Relaxed point defects in MgHfO3 (R-3)

Each is one defect in a periodic cell, named by the atoms that it adds and removes. Nearby atoms may have rearranged, and its site needn't be the most stable one. Unless it was free, the lattice is the bulk crystal's, which may come from another functional.

One O vacancy (Hf16Mg16O47, charge -2), loosely relaxed in r2SCAN:
79
Lattice="-5.3029 -9.1849 0 -10.6058 0 0 -5.3029 -3.0616 -9.4118" pbc="T T T"
Mg -7.96 -4.585 -9.255
Mg -15.915 -9.187 -9.083
Mg -10.598 -9.18 -9.1
Mg -13.242 -4.596 -9.086
O -14.861 -10.734 -8.235
O -9.566 -10.714 -8.204
O -17.76 -9.321 -8.195
O -12.478 -9.308 -8.223
O -15.07 -7.487 -8.204
O -9.762 -7.467 -8.241
O -12.189 -6.163 -8.214
O -6.896 -6.16 -8.224
O -15.103 -4.765 -8.225
O -9.842 -4.703 -8.232
O -7.175 -2.863 -8.237
O -12.491 -2.923 -8.137
Hf -5.259 -3.08 -7.472
Hf -13.244 -7.661 -7.356
Hf -7.934 -7.713 -7.383
Hf -10.65 -3.011 -7.371
Hf -13.226 -10.753 -6.769
Hf -15.91 -6.124 -6.754
Hf -10.57 -6.1 -6.767
Hf -18.666 -10.77 -6.49
O -16.653 -10.894 -5.909
O -11.424 -10.865 -5.904
O -14.009 -9.058 -5.919
O -8.805 -8.977 -5.903
O -16.966 -7.622 -5.909
O -11.656 -7.594 -5.909
O -14.088 -6.3 -5.889
O -8.761 -6.268 -5.903
O -11.355 -4.463 -5.895
O -6.052 -4.441 -5.934
O -8.988 -3.045 -5.907
Mg -15.894 -9.195 -5.028
Mg -10.656 -9.172 -4.983
Mg -7.929 -4.588 -5.03
Mg -13.238 -4.54 -4.975
Mg -5.288 -3.033 -4.464
Mg -13.272 -7.637 -4.385
Mg -7.965 -7.63 -4.408
Mg -10.555 -3.078 -4.409
O -12.239 -9.168 -3.486
O -6.88 -9.188 -3.545
O -15.142 -7.789 -3.519
O -9.837 -7.784 -3.485
O -12.444 -5.988 -3.472
O -7.098 -5.944 -3.52
O -9.525 -4.652 -3.504
O -4.215 -4.613 -3.485
O -7.193 -3.183 -3.508
O -9.77 -1.361 -3.506
O -4.666 -1.347 -3.464
O -12.287 -3.341 -3.362
Hf -2.692 -1.616 -3.031
Hf -5.269 -6.133 -2.658
Hf -7.946 -1.498 -2.652
Hf -10.62 -6.131 -2.641
Hf -7.943 -4.589 -2.054
Hf -15.962 -9.223 -2.038
Hf -10.566 -9.193 -1.993
Hf -13.24 -4.581 -1.987
O -8.741 -9.33 -1.26
O -3.471 -2.91 -1.29
O -14.112 -9.357 -1.182
O -11.383 -7.518 -1.173
O -6.077 -7.519 -1.209
O -14.318 -6.112 -1.179
O -8.994 -6.089 -1.206
O -6.121 -4.761 -1.199
O -8.718 -2.937 -1.203
O -11.651 -1.534 -1.222
O -6.385 -1.481 -1.157
O -11.409 -4.803 -1.137
Mg -7.96 -7.657 -0.323
Mg -10.604 -3.072 -0.322
Mg -5.298 -3.054 -0.324
Mg -13.262 -7.651 -0.182

One O vacancy (Hf16Mg16O47, charge -4), loosely relaxed in r2SCAN:
79
Lattice="-5.3029 -9.1849 0 -10.6058 0 0 -5.3029 -3.0616 -9.4118" pbc="T T T"
Mg -7.942 -4.593 -9.252
Mg -15.918 -9.193 -9.092
Mg -10.587 -9.193 -9.094
Mg -13.293 -4.578 -9.031
O -14.879 -10.741 -8.277
O -15.197 -4.817 -8.309
O -7.205 -2.925 -8.328
O -9.557 -10.692 -8.185
O -17.751 -9.316 -8.211
O -12.456 -9.33 -8.24
O -15.078 -7.516 -8.229
O -9.756 -7.478 -8.238
O -12.21 -6.175 -8.201
O -6.937 -6.166 -8.241
O -9.85 -4.72 -8.25
O -12.422 -2.902 -8.208
Hf -7.91 -7.728 -7.362
Hf -10.623 -3.004 -7.373
Hf -13.274 -7.706 -7.34
Hf -5.24 -3.001 -7.284
Hf -13.145 -10.824 -6.832
Hf -10.575 -6.118 -6.772
Hf -15.87 -6.041 -6.805
Hf -18.682 -10.81 -6.484
O -16.632 -10.909 -5.893
O -14.014 -9.078 -5.946
O -8.785 -8.947 -5.873
O -16.939 -7.59 -5.922
O -11.639 -7.612 -5.899
O -14.078 -6.345 -5.881
O -8.771 -6.261 -5.889
O -11.331 -4.478 -5.899
O -6.091 -4.419 -5.892
O -8.97 -3.068 -5.913
O -11.52 -10.795 -5.705
Mg -15.876 -9.192 -5.055
Mg -13.303 -4.492 -5.099
Mg -10.618 -9.174 -4.961
Mg -7.935 -4.589 -5.021
Mg -13.261 -7.646 -4.405
Mg -7.954 -7.63 -4.422
Mg -10.561 -3.077 -4.428
Mg -5.287 -2.98 -4.429
O -6.868 -9.166 -3.54
O -15.126 -7.798 -3.51
O -9.83 -7.78 -3.474
O -12.442 -6 -3.481
O -7.107 -5.95 -3.509
O -9.523 -4.64 -3.496
O -4.23 -4.617 -3.489
O -7.177 -3.195 -3.468
O -9.768 -1.361 -3.501
O -12.242 -9.139 -3.436
O -12.304 -3.345 -3.392
O -4.672 -1.326 -3.416
Hf -2.692 -1.599 -3.037
Hf -10.624 -6.126 -2.651
Hf -5.27 -6.146 -2.666
Hf -7.944 -1.495 -2.65
Hf -15.962 -9.235 -2.02
Hf -10.578 -9.187 -1.96
Hf -13.247 -4.578 -2.028
Hf -7.939 -4.589 -2.038
O -8.741 -9.327 -1.277
O -3.483 -2.923 -1.302
O -11.665 -1.57 -1.287
O -14.104 -9.359 -1.178
O -11.391 -7.491 -1.182
O -6.079 -7.512 -1.223
O -14.314 -6.119 -1.192
O -8.992 -6.098 -1.213
O -11.413 -4.795 -1.161
O -6.113 -4.765 -1.193
O -8.726 -2.939 -1.212
O -6.389 -1.492 -1.151
Mg -7.957 -7.685 -0.318
Mg -10.622 -3.074 -0.326
Mg -5.3 -3.054 -0.307
Mg -13.26 -7.647 -0.164

One O vacancy (Hf16Mg16O47, charge -3, atomic moments summing to 0.7 μB), loosely relaxed in r2SCAN:
79
Lattice="-5.3029 -9.1849 0 -10.6058 0 0 -5.3029 -3.0616 -9.4118" pbc="T T T"
Mg -7.938 -4.58 -9.229
Mg -15.914 -9.195 -9.095
Mg -10.594 -9.19 -9.104
Mg -13.275 -4.582 -9.047
O -14.861 -10.745 -8.255
O -15.167 -4.792 -8.256
O -7.158 -2.874 -8.267
O -9.557 -10.697 -8.21
O -17.75 -9.327 -8.211
O -12.467 -9.31 -8.231
O -15.074 -7.505 -8.219
O -9.763 -7.478 -8.242
O -12.201 -6.165 -8.206
O -6.924 -6.171 -8.224
O -9.836 -4.719 -8.24
O -12.426 -2.907 -8.217
Hf -13.26 -7.676 -7.351
Hf -7.932 -7.745 -7.37
Hf -10.639 -3.02 -7.375
Hf -5.199 -3.04 -7.324
Hf -13.208 -10.783 -6.801
Hf -15.914 -6.101 -6.783
Hf -10.567 -6.117 -6.767
Hf -18.665 -10.806 -6.521
O -16.636 -10.912 -5.9
O -14.015 -9.073 -5.936
O -8.806 -8.957 -5.886
O -16.958 -7.623 -5.917
O -11.656 -7.605 -5.903
O -14.099 -6.327 -5.894
O -8.763 -6.265 -5.894
O -11.327 -4.476 -5.9
O -6.055 -4.444 -5.895
O -8.97 -3.057 -5.909
O -11.488 -10.846 -5.815
Mg -13.286 -4.483 -5.074
Mg -15.889 -9.2 -5.042
Mg -10.633 -9.185 -4.976
Mg -7.932 -4.592 -5.021
Mg -13.266 -7.638 -4.397
Mg -7.968 -7.637 -4.416
Mg -10.563 -3.077 -4.419
Mg -5.299 -3.011 -4.408
O -12.241 -9.157 -3.464
O -6.879 -9.173 -3.533
O -15.136 -7.795 -3.517
O -9.836 -7.784 -3.476
O -12.443 -5.992 -3.482
O -7.108 -5.948 -3.514
O -9.523 -4.641 -3.5
O -4.229 -4.612 -3.486
O -7.184 -3.188 -3.484
O -9.771 -1.36 -3.501
O -12.308 -3.333 -3.39
O -4.672 -1.336 -3.433
Hf -2.696 -1.598 -3.005
Hf -10.624 -6.125 -2.652
Hf -5.273 -6.139 -2.667
Hf -7.946 -1.495 -2.645
Hf -15.963 -9.225 -2.03
Hf -10.575 -9.186 -1.972
Hf -13.243 -4.579 -2.021
Hf -7.943 -4.591 -2.043
O -8.743 -9.33 -1.257
O -3.473 -2.916 -1.297
O -11.663 -1.552 -1.258
O -14.111 -9.357 -1.182
O -11.388 -7.497 -1.185
O -6.078 -7.511 -1.218
O -14.316 -6.114 -1.195
O -8.994 -6.094 -1.207
O -11.411 -4.793 -1.157
O -6.118 -4.76 -1.199
O -8.724 -2.939 -1.203
O -6.388 -1.487 -1.156
Mg -7.949 -7.67 -0.319
Mg -10.614 -3.069 -0.324
Mg -5.295 -3.051 -0.315
Mg -13.259 -7.646 -0.187

One O vacancy (Hf16Mg16O47, charge -1, atomic moments summing to 0.7 μB), loosely relaxed in r2SCAN:
79
Lattice="-5.3029 -9.1849 0 -10.6058 0 0 -5.3029 -3.0616 -9.4118" pbc="T T T"
Mg -7.954 -4.588 -9.186
Mg -15.913 -9.19 -9.091
Mg -10.598 -9.183 -9.101
Mg -13.25 -4.587 -9.084
O -14.849 -10.749 -8.23
O -9.552 -10.723 -8.197
O -17.777 -9.331 -8.19
O -12.48 -9.316 -8.221
O -15.077 -7.483 -8.21
O -9.767 -7.471 -8.235
O -12.193 -6.157 -8.211
O -6.895 -6.154 -8.221
O -15.129 -4.738 -8.225
O -9.833 -4.717 -8.228
O -12.46 -2.902 -8.164
O -7.135 -2.877 -8.228
Hf -13.246 -7.66 -7.368
Hf -7.942 -7.691 -7.382
Hf -5.262 -3.067 -7.4
Hf -10.627 -3.042 -7.372
Hf -13.242 -10.735 -6.762
Hf -15.903 -6.12 -6.753
Hf -10.583 -6.116 -6.758
Hf -18.618 -10.751 -6.588
O -16.674 -10.896 -5.911
O -11.432 -10.882 -5.901
O -14.015 -9.057 -5.915
O -8.775 -8.997 -5.91
O -16.962 -7.617 -5.914
O -11.658 -7.611 -5.909
O -14.083 -6.306 -5.898
O -8.762 -6.275 -5.909
O -11.352 -4.467 -5.9
O -6.046 -4.442 -5.914
O -8.992 -3.042 -5.912
Mg -15.9 -9.19 -5.024
Mg -10.628 -9.185 -4.998
Mg -13.246 -4.576 -5.006
Mg -7.943 -4.591 -5.02
Mg -13.26 -7.65 -4.391
Mg -7.961 -7.638 -4.411
Mg -10.574 -3.071 -4.406
Mg -5.318 -3.049 -4.41
O -12.218 -9.193 -3.49
O -6.881 -9.182 -3.525
O -15.137 -7.79 -3.514
O -9.837 -7.787 -3.495
O -12.441 -5.978 -3.488
O -7.115 -5.945 -3.515
O -9.536 -4.64 -3.502
O -4.231 -4.615 -3.497
O -7.194 -3.189 -3.502
O -9.774 -1.358 -3.508
O -4.593 -1.358 -3.474
O -12.372 -3.289 -3.431
Hf -2.67 -1.568 -2.864
Hf -10.613 -6.13 -2.653
Hf -5.286 -6.129 -2.663
Hf -7.955 -1.513 -2.652
Hf -15.936 -9.198 -2.042
Hf -10.59 -9.185 -2.013
Hf -13.246 -4.586 -2.016
Hf -7.951 -4.591 -2.042
O -8.746 -9.352 -1.254
O -3.446 -2.91 -1.257
O -14.101 -9.353 -1.185
O -11.379 -7.517 -1.18
O -6.073 -7.515 -1.203
O -14.317 -6.102 -1.191
O -9.004 -6.094 -1.2
O -11.421 -4.786 -1.164
O -6.123 -4.759 -1.201
O -8.724 -2.931 -1.198
O -11.676 -1.523 -1.247
O -6.377 -1.485 -1.172
Mg -7.953 -7.661 -0.321
Mg -10.612 -3.066 -0.324
Mg -5.299 -3.055 -0.318
Mg -13.263 -7.65 -0.231

One O vacancy (Hf38Mg38O113, charge +2), relaxed in r2SCAN:
189
Lattice="0 0 -14.1177 7.9543 10.7157 4.7059 13.2572 -1.5308 -4.7059" pbc="T T T"
O 14.339 -0.069 -17.536
Hf 10.576 0.033 -16.127
O 12.51 -0.221 -15.37
O 7.143 -0.17 -15.315
O 9.834 1.674 -15.294
O 15.149 1.696 -15.339
O 12.194 3.083 -15.316
O 15.08 4.453 -15.318
Mg 7.944 1.531 -14.417
Mg 13.276 1.532 -14.45
Mg 15.911 6.142 -14.419
Mg 10.611 3.066 -13.8
Mg 15.924 3.071 -13.792
Mg 18.521 7.619 -13.848
O 14.101 0.123 -12.993
O 19.303 9.333 -12.975
O 3.444 0.178 -12.876
O 8.754 0.18 -12.911
O 6.339 1.507 -12.906
O 11.676 1.472 -12.946
O 8.718 2.925 -12.913
O 14.03 2.915 -12.934
O 3.462 3.025 -12.94
O 11.433 4.759 -12.915
O 16.755 4.772 -12.92
O 14.329 6.088 -12.916
O 16.675 7.516 -12.922
Hf 21.056 9.182 -12.209
Hf 5.315 -0.02 -12.07
Hf 10.575 0.024 -12.06
Hf 7.977 4.603 -12.078
Hf 13.265 4.589 -12.084
Hf 15.911 9.179 -12.078
Hf 2.789 1.764 -11.636
Hf 13.259 1.528 -11.473
Hf 5.347 6.143 -11.451
Hf 7.938 1.549 -11.442
Hf 10.62 6.127 -11.444
Hf 15.916 6.117 -11.447
O 15.094 1.35 -10.653
O 6.872 0.037 -10.612
O 12.2 0.03 -10.632
O 4.46 1.377 -10.613
O 9.773 1.373 -10.608
O 7.185 3.218 -10.609
O 12.498 3.178 -10.622
O 9.554 4.63 -10.607
O 14.858 4.614 -10.617
O 4.245 4.651 -10.631
O 12.449 5.944 -10.613
O 7.153 5.969 -10.597
O 17.755 5.971 -10.614
O 9.849 7.797 -10.606
O 15.154 7.794 -10.614
O 12.201 9.23 -10.604
O 17.521 9.213 -10.611
Mg 13.259 -1.519 -9.73
Mg 5.317 3.091 -9.707
Mg 10.614 3.065 -9.718
Mg 15.918 3.055 -9.731
Mg 7.972 7.665 -9.724
Mg 13.266 7.65 -9.733
Mg 18.541 7.652 -9.71
Mg 5.316 0.015 -9.097
Mg 10.603 0.005 -9.094
Mg 7.97 4.603 -9.096
Mg 13.274 4.583 -9.108
Mg 10.627 9.176 -9.108
Mg 15.911 9.184 -9.099
Mg 21.074 9.171 -8.969
O 3.389 -0.168 -8.28
O 8.716 -0.125 -8.214
O 14.031 -0.132 -8.216
O 6.13 1.714 -8.219
O 11.433 1.693 -8.202
O 3.723 3.037 -8.225
O 9.026 3.042 -8.206
O 14.328 3.02 -8.209
O 11.394 4.447 -8.213
O 16.689 4.448 -8.216
O 6.084 4.473 -8.208
O 8.797 6.323 -8.196
O 14.091 6.288 -8.217
O 11.684 7.616 -8.216
O 16.968 7.622 -8.212
O 6.397 7.676 -8.182
O 14.028 9.047 -8.214
O 8.785 9.091 -8.167
O 19.264 9.061 -8.221
Hf 2.668 1.528 -7.404
Hf 7.956 1.547 -7.374
Hf 13.262 1.53 -7.371
Hf 5.329 6.147 -7.37
Hf 10.637 6.11 -7.378
Hf 15.924 6.114 -7.383
Hf 13.282 7.633 -6.758
Hf 5.307 3.076 -6.744
Hf 10.613 3.059 -6.74
Hf 15.919 3.061 -6.746
Hf 8.005 7.658 -6.734
Hf 18.554 7.665 -6.736
O 1.885 0.145 -5.924
O 12.515 0.125 -5.874
O 7.196 0.151 -5.9
O 4.247 1.552 -5.936
O 9.549 1.568 -5.897
O 14.861 1.556 -5.886
O 7.133 2.902 -5.906
O 12.443 2.886 -5.894
O 4.55 4.749 -5.912
O 9.849 4.733 -5.903
O 15.154 4.728 -5.906
O 6.918 6.184 -5.898
O 12.211 6.154 -5.899
O 17.509 6.157 -5.916
O 9.826 7.487 -5.89
O 15.101 7.487 -5.91
O 12.485 9.305 -5.905
O 17.789 9.331 -5.897
O 7.347 9.417 -5.898
Mg 5.314 0.011 -5.016
Mg 10.594 0.01 -5.03
Mg 7.956 4.595 -5.017
Mg 13.277 4.593 -5.016
Mg 15.908 9.194 -5.015
Mg 10.78 8.947 -4.878
Mg 2.655 1.53 -4.414
Mg 7.955 1.538 -4.396
Mg 13.259 1.555 -4.393
Mg 5.313 6.131 -4.396
Mg 10.607 6.061 -4.384
Mg 15.911 6.16 -4.418
O 9.04 9.162 -3.556
O 3.717 -0.026 -3.506
O 9.032 -0.013 -3.471
O 6.076 1.396 -3.509
O 11.389 1.375 -3.477
O 3.479 3.225 -3.516
O 8.78 3.233 -3.505
O 14.081 3.243 -3.501
O 11.673 4.546 -3.499
O 6.372 4.567 -3.51
O 16.99 4.624 -3.523
O 8.73 5.986 -3.507
O 14.034 5.982 -3.495
O 16.731 7.838 -3.513
O 6.144 7.855 -3.532
O 14.312 9.159 -3.507
O 19.624 9.16 -3.512
O 11.432 7.755 -3.446
Hf 5.309 3.068 -2.684
Hf 10.598 3.06 -2.666
Hf 15.898 3.225 -2.653
Hf 7.963 7.659 -2.68
Hf 18.554 7.665 -2.68
Hf 13.289 7.649 -2.646
Hf 5.317 0.002 -2.042
Hf 7.957 4.602 -2.038
Hf 13.218 4.603 -2.026
Hf 10.613 9.186 -2.002
Hf 15.911 9.205 -2.042
O 1.823 -0.177 -1.201
O 4.541 1.671 -1.197
O 6.9 3.095 -1.202
O 4.493 4.427 -1.205
O 9.791 4.423 -1.204
O 7.19 6.28 -1.215
O 12.494 6.266 -1.178
O 17.799 6.268 -1.202
O 9.544 7.697 -1.2
O 14.853 7.698 -1.195
O 7.145 9.039 -1.229
O 12.441 9.032 -1.198
O 17.736 9.022 -1.211
Mg 2.654 1.494 -0.439
Mg 5.314 6.141 -0.32
Mg 10.605 6.126 -0.299
Mg 5.362 3.096 0.275
Mg 7.964 7.664 0.306
Mg 13.264 7.657 0.326
O 6.145 4.786 1.198
O 9.029 6.1 1.198
O 6.09 7.534 1.2
O 11.384 7.519 1.205
O 8.788 9.361 1.188
O 14.089 9.358 1.201
Hf 10.614 9.186 2.033
Hf 7.951 10.711 2.646
O 6.9 9.225 3.516

One O vacancy (Hf38Mg38O113, charge +1, atomic moments summing to 0.5 μB), loosely relaxed in r2SCAN:
189
Lattice="0 0 -14.1177 7.9543 10.7157 4.7059 13.2572 -1.5308 -4.7059" pbc="T T T"
O 14.326 -0.038 -17.615
Hf 13.199 -1.52 -16.848
Hf 10.6 0.016 -16.141
O 7.141 -0.169 -15.316
O 12.477 -0.191 -15.336
O 9.841 1.669 -15.306
O 15.149 1.677 -15.326
O 12.199 3.088 -15.316
O 15.089 4.431 -15.321
Mg 7.952 1.532 -14.421
Mg 13.27 1.532 -14.435
Mg 15.915 6.132 -14.424
Mg 10.611 3.064 -13.803
Mg 15.919 3.068 -13.8
Mg 18.549 7.641 -13.826
O 14.09 0.145 -12.952
O 3.465 0.171 -12.901
O 8.767 0.174 -12.915
O 6.35 1.502 -12.909
O 11.673 1.487 -12.929
O 3.42 2.946 -12.917
O 8.722 2.925 -12.915
O 14.031 2.92 -12.925
O 11.435 4.761 -12.917
O 16.748 4.768 -12.92
O 14.329 6.09 -12.919
O 16.682 7.518 -12.919
O 19.365 9.349 -12.941
Hf 5.312 -0.015 -12.075
Hf 10.59 0.015 -12.068
Hf 7.966 4.598 -12.081
Hf 13.265 4.592 -12.083
Hf 15.913 9.184 -12.078
Hf 13.261 1.529 -11.461
Hf 2.709 1.631 -11.535
Hf 7.946 1.54 -11.446
Hf 5.326 6.13 -11.45
Hf 10.615 6.124 -11.447
Hf 15.918 6.121 -11.448
O 6.886 0.035 -10.61
O 12.2 0.032 -10.62
O 4.463 1.362 -10.609
O 9.779 1.367 -10.609
O 15.094 1.355 -10.633
O 7.186 3.208 -10.611
O 12.497 3.189 -10.617
O 4.246 4.633 -10.622
O 9.55 4.626 -10.61
O 14.857 4.619 -10.616
O 12.444 5.949 -10.613
O 7.144 5.961 -10.604
O 17.753 5.965 -10.613
O 9.847 7.793 -10.608
O 15.152 7.793 -10.613
O 12.203 9.221 -10.61
O 17.517 9.216 -10.612
Mg 5.31 3.074 -9.714
Mg 10.612 3.063 -9.72
Mg 15.917 3.059 -9.728
Mg 7.967 7.66 -9.722
Mg 13.266 7.652 -9.728
Mg 18.56 7.655 -9.716
Mg 5.315 0.005 -9.098
Mg 10.608 0.002 -9.097
Mg 7.964 4.598 -9.099
Mg 13.268 4.588 -9.107
Mg 10.622 9.18 -9.104
Mg 15.914 9.184 -9.101
Mg 21.123 9.183 -9.026
O 3.41 -0.153 -8.244
O 8.724 -0.131 -8.211
O 14.031 -0.135 -8.217
O 6.129 1.707 -8.216
O 11.433 1.699 -8.209
O 3.72 3.034 -8.219
O 9.022 3.036 -8.209
O 14.327 3.027 -8.216
O 6.08 4.465 -8.21
O 11.386 4.451 -8.214
O 16.686 4.452 -8.214
O 8.788 6.309 -8.203
O 14.09 6.289 -8.216
O 11.679 7.618 -8.213
O 16.973 7.622 -8.211
O 6.387 7.652 -8.194
O 14.03 9.045 -8.214
O 8.758 9.072 -8.187
O 19.296 9.056 -8.213
Hf 2.661 1.529 -7.392
Hf 7.956 1.538 -7.373
Hf 13.264 1.533 -7.377
Hf 5.319 6.136 -7.372
Hf 10.624 6.116 -7.376
Hf 15.92 6.119 -7.379
Hf 13.274 7.64 -6.75
Hf 5.309 3.069 -6.743
Hf 10.612 3.06 -6.741
Hf 15.915 3.06 -6.747
Hf 7.988 7.661 -6.735
Hf 18.559 7.659 -6.739
O 1.889 0.142 -5.915
O 7.194 0.144 -5.901
O 12.5 0.134 -5.901
O 4.246 1.556 -5.922
O 9.549 1.565 -5.901
O 14.855 1.561 -5.902
O 7.135 2.897 -5.905
O 12.442 2.891 -5.903
O 4.547 4.74 -5.91
O 9.845 4.731 -5.905
O 15.15 4.729 -5.907
O 6.91 6.174 -5.902
O 12.207 6.151 -5.903
O 17.508 6.154 -5.91
O 9.81 7.483 -5.893
O 15.098 7.485 -5.907
O 12.498 9.309 -5.901
O 17.793 9.326 -5.899
O 7.278 9.377 -5.893
Mg 0.005 0.006 -5.02
Mg 5.312 0.006 -5.014
Mg 10.605 0.008 -5.023
Mg 7.958 4.595 -5.016
Mg 13.27 4.591 -5.015
Mg 15.911 9.189 -5.013
Mg 10.71 9.052 -4.936
Mg 2.658 1.531 -4.405
Mg 7.958 1.535 -4.394
Mg 13.26 1.544 -4.402
Mg 5.311 6.128 -4.396
Mg 10.611 6.09 -4.391
Mg 15.913 6.138 -4.406
O 3.719 -0.029 -3.506
O 9.031 -0.024 -3.49
O 6.076 1.395 -3.506
O 11.384 1.387 -3.493
O 3.482 3.23 -3.513
O 8.781 3.233 -3.504
O 14.084 3.237 -3.505
O 6.369 4.565 -3.506
O 11.674 4.554 -3.503
O 16.98 4.585 -3.512
O 8.729 5.986 -3.505
O 14.033 5.984 -3.5
O 6.139 7.84 -3.52
O 11.432 7.793 -3.483
O 16.735 7.83 -3.506
O 9.031 9.163 -3.536
O 14.321 9.156 -3.504
O 19.628 9.156 -3.51
Hf 5.309 3.064 -2.672
Hf 10.605 3.062 -2.666
Hf 15.906 3.129 -2.664
Hf 7.963 7.659 -2.677
Hf 13.275 7.654 -2.66
Hf 18.563 7.659 -2.674
Hf 0.004 -0.001 -2.048
Hf 5.313 0.002 -2.037
Hf 7.958 4.596 -2.036
Hf 13.243 4.596 -2.033
Hf 10.613 9.186 -2.02
Hf 15.914 9.197 -2.037
O 1.83 -0.173 -1.201
O 4.539 1.669 -1.196
O 6.899 3.095 -1.198
O 4.485 4.422 -1.197
O 9.789 4.422 -1.201
O 7.191 6.272 -1.209
O 12.495 6.264 -1.191
O 17.801 6.264 -1.201
O 9.548 7.691 -1.201
O 14.853 7.691 -1.198
O 7.142 9.027 -1.215
O 12.44 9.023 -1.197
O 17.743 9.019 -1.203
Mg 2.649 1.516 -0.364
Mg 5.311 6.128 -0.313
Mg 10.609 6.123 -0.305
Mg 5.326 3.072 0.296
Mg 7.96 7.659 0.307
Mg 13.264 7.656 0.318
O 6.134 4.77 1.199
O 9.024 6.096 1.198
O 6.081 7.523 1.199
O 11.38 7.517 1.201
O 8.786 9.358 1.192
O 14.088 9.357 1.201
Hf 10.613 9.186 2.038
O 6.902 9.221 3.51
